Relaxed crystal structures

La2Ir3Al5 (Ibam), relaxed in r2SCAN:
{"group": "Ibam", "cell": {"a": 10.325, "b": 12.699, "c": 5.83}, "sites": [["La", "8j", 0.2257, 0.3603, 0], ["Ir", "4a", 0, 0, 0.25], ["Ir", "8j", 0.1021, 0.644, 0], ["Al", "4b", 0.5, 0, 0.25], ["Al", "8g", 0, 0.211, 0.25], ["Al", "8j", 0.163, 0.0891, 0]]}

Ac2Ir3Sn5 (Ibam), relaxed in r2SCAN:
{"group": "Ibam", "cell": {"a": 11.179, "b": 13.021, "c": 6.522}, "sites": [["Ac", "8j", 0.2315, 0.3623, 0], ["Ir", "4a", 0, 0, 0.25], ["Ir", "8j", 0.114, 0.6377, 0], ["Sn", "4b", 0.5, 0, 0.25], ["Sn", "8g", 0, 0.2326, 0.25], ["Sn", "8j", 0.1572, 0.0945, 0]]}

La2Ir3Sn5 (Ibam), relaxed in r2SCAN:
{"group": "Ibam", "cell": {"a": 11.098, "b": 12.792, "c": 6.437}, "sites": [["La", "8j", 0.2271, 0.3586, 0], ["Ir", "4a", 0, 0, 0.25], ["Ir", "8j", 0.1123, 0.6408, 0], ["Sn", "4b", 0.5, 0, 0.25], ["Sn", "8g", 0, 0.2264, 0.25], ["Sn", "8j", 0.1632, 0.09, 0]]}

Ac2Ir3Ga5 (Ibam), relaxed in r2SCAN:
{"group": "Ibam", "cell": {"a": 10.423, "b": 12.761, "c": 5.972}, "sites": [["Ac", "8j", 0.2288, 0.3663, 0], ["Ir", "4a", 0, 0, 0.25], ["Ir", "8j", 0.1056, 0.6417, 0], ["Ga", "4b", 0.5, 0, 0.25], ["Ga", "8g", 0, 0.216, 0.25], ["Ga", "8j", 0.1551, 0.0974, 0]]}

La2Ir3Pb5 (Ibam), relaxed in r2SCAN:
{"group": "Ibam", "cell": {"a": 11.279, "b": 13.152, "c": 6.667}, "sites": [["La", "8j", 0.2251, 0.3471, 0], ["Ir", "4a", 0, 0, 0.25], ["Ir", "8j", 0.1112, 0.6472, 0], ["Pb", "4b", 0.5, 0, 0.25], ["Pb", "8g", 0, 0.2198, 0.25], ["Pb", "8j", 0.1703, 0.0772, 0]]}
